Relaxed structures from a DFT study of these cases:
- Mg in place of one Rh atom in the top plane of the Rh(100) surface
- Mg in place of one Rh atom 1.8 Å below the Rh(100) surface
- Mg in place of one Rh atom 3.7 Å below the Rh(100) surface

They can include metastable forms, forms that only their symmetry keeps from distorting, and reference structures, such as a clean host or a free molecule. Many lattices were held, and may come from another functional. Learned potentials proposed many of the starting structures, and made any amorphous part.

A slab (1 Mg and 47 Rh atoms), relaxed in rev-vdW-DF2 with the first 16 atoms held:
48
Lattice="7.6136 0 0 0 7.6136 0 0 0 23" pbc="T T F"
Rh 1.903 0 5.5
Rh 5.71 0 5.5
Rh 0 1.903 5.5
Rh 3.807 1.903 5.5
Rh 1.903 3.807 5.5
Rh 5.71 3.807 5.5
Rh 0 5.71 5.5
Rh 3.807 5.71 5.5
Rh 0 0 7.403
Rh 3.807 0 7.403
Rh 1.903 1.903 7.403
Rh 5.71 1.903 7.403
Rh 0 3.807 7.403
Rh 3.807 3.807 7.403
Rh 1.903 5.71 7.403
Rh 5.71 5.71 7.403
Rh 1.903 0.004 9.301
Rh 5.71 0.003 9.294
Rh 3.81 1.903 9.294
Rh 7.611 1.903 9.294
Rh 1.903 3.803 9.301
Rh 5.71 3.804 9.294
Rh 3.811 5.71 9.301
Rh 7.61 5.71 9.301
Rh 1.904 1.903 11.199
Rh 5.71 1.904 11.22
Rh 0.006 3.812 11.216
Rh 3.801 3.812 11.216
Rh 1.904 5.71 11.229
Rh 5.71 5.71 11.199
Rh 0.006 7.608 11.216
Rh 3.801 7.608 11.216
Rh 0.015 1.903 13.093
Rh 3.792 1.903 13.093
Rh 1.904 3.824 13.144
Rh 5.71 3.822 13.093
Rh 0.018 5.71 13.145
Rh 3.79 5.71 13.145
Rh 1.904 7.596 13.144
Rh 5.71 7.599 13.093
Rh 3.852 0.045 14.944
Rh 7.569 0.045 14.944
Rh 1.904 1.903 14.936
Rh 5.71 1.903 14.933
Rh 3.852 3.762 14.944
Rh 7.569 3.762 14.944
Rh 5.711 5.71 14.936
Mg 1.904 5.71 15.282

A slab (1 Mg and 47 Rh atoms), relaxed in rev-vdW-DF2 with the first 16 atoms held:
48
Lattice="7.6136 0 0 0 7.6136 0 0 0 23" pbc="T T F"
Rh 1.903 0 5.5
Rh 5.71 0 5.5
Rh 0 1.903 5.5
Rh 3.807 1.903 5.5
Rh 1.903 3.807 5.5
Rh 5.71 3.807 5.5
Rh 0 5.71 5.5
Rh 3.807 5.71 5.5
Rh 0 0 7.403
Rh 3.807 0 7.403
Rh 1.903 1.903 7.403
Rh 5.71 1.903 7.403
Rh 0 3.807 7.403
Rh 3.807 3.807 7.403
Rh 1.903 5.71 7.403
Rh 5.71 5.71 7.403
Rh 1.904 0 9.296
Rh 5.71 0 9.296
Rh 0 1.904 9.31
Rh 3.807 1.904 9.28
Rh 1.904 3.807 9.296
Rh 5.71 3.807 9.296
Rh 0 5.71 9.28
Rh 3.807 5.71 9.298
Rh 1.922 1.903 11.202
Rh 5.692 1.903 11.202
Rh 0 3.825 11.202
Rh 3.807 3.811 11.219
Rh 1.908 5.71 11.219
Rh 5.706 5.71 11.219
Rh 0 7.595 11.202
Rh 3.807 7.609 11.219
Mg 0 1.903 13.1
Rh 3.807 1.903 13.126
Rh 1.909 3.812 13.124
Rh 5.705 3.812 13.124
Rh 0 5.71 13.126
Rh 3.807 5.71 13.149
Rh 1.909 7.608 13.124
Rh 5.705 7.608 13.124
Rh 0 0.009 14.967
Rh 3.807 0.004 14.962
Rh 1.895 1.903 14.967
Rh 5.719 1.903 14.967
Rh 0 3.798 14.967
Rh 3.807 3.802 14.962
Rh 1.899 5.71 14.962
Rh 5.715 5.71 14.962

A slab (1 Mg and 47 Rh atoms), relaxed in rev-vdW-DF2 with the first 16 atoms held:
48
Lattice="7.6136 0 0 0 7.6136 0 0 0 23" pbc="T T F"
Rh 1.903 0 5.5
Rh 5.71 0 5.5
Rh 0 1.903 5.5
Rh 3.807 1.903 5.5
Rh 1.903 3.807 5.5
Rh 5.71 3.807 5.5
Rh 0 5.71 5.5
Rh 3.807 5.71 5.5
Rh 0 0 7.403
Rh 3.807 0 7.403
Rh 1.903 1.903 7.403
Rh 5.71 1.903 7.403
Rh 0 3.807 7.403
Rh 3.807 3.807 7.403
Rh 1.903 5.71 7.403
Rh 5.71 5.71 7.403
Rh 1.9 0 9.297
Rh 5.713 0 9.297
Rh 0 1.891 9.292
Rh 3.807 1.907 9.297
Rh 1.915 3.807 9.292
Rh 5.698 3.807 9.292
Rh 0 5.722 9.292
Rh 3.807 5.707 9.297
Rh 0 0 11.224
Rh 3.807 0 11.236
Rh 1.927 1.88 11.221
Rh 5.687 1.88 11.221
Mg 0 3.807 11.208
Rh 3.807 3.807 11.224
Rh 1.927 5.734 11.221
Rh 5.687 5.734 11.221
Rh 1.898 0 13.144
Rh 5.715 0 13.144
Rh 0 1.906 13.147
Rh 3.807 1.908 13.144
Rh 1.901 3.807 13.147
Rh 5.712 3.807 13.147
Rh 0 5.708 13.147
Rh 3.807 5.705 13.144
Rh 0 0 14.983
Rh 3.807 0 14.96
Rh 1.904 1.903 14.975
Rh 5.709 1.903 14.975
Rh 0 3.807 14.962
Rh 3.807 3.807 14.983
Rh 1.904 5.711 14.975
Rh 5.709 5.711 14.975
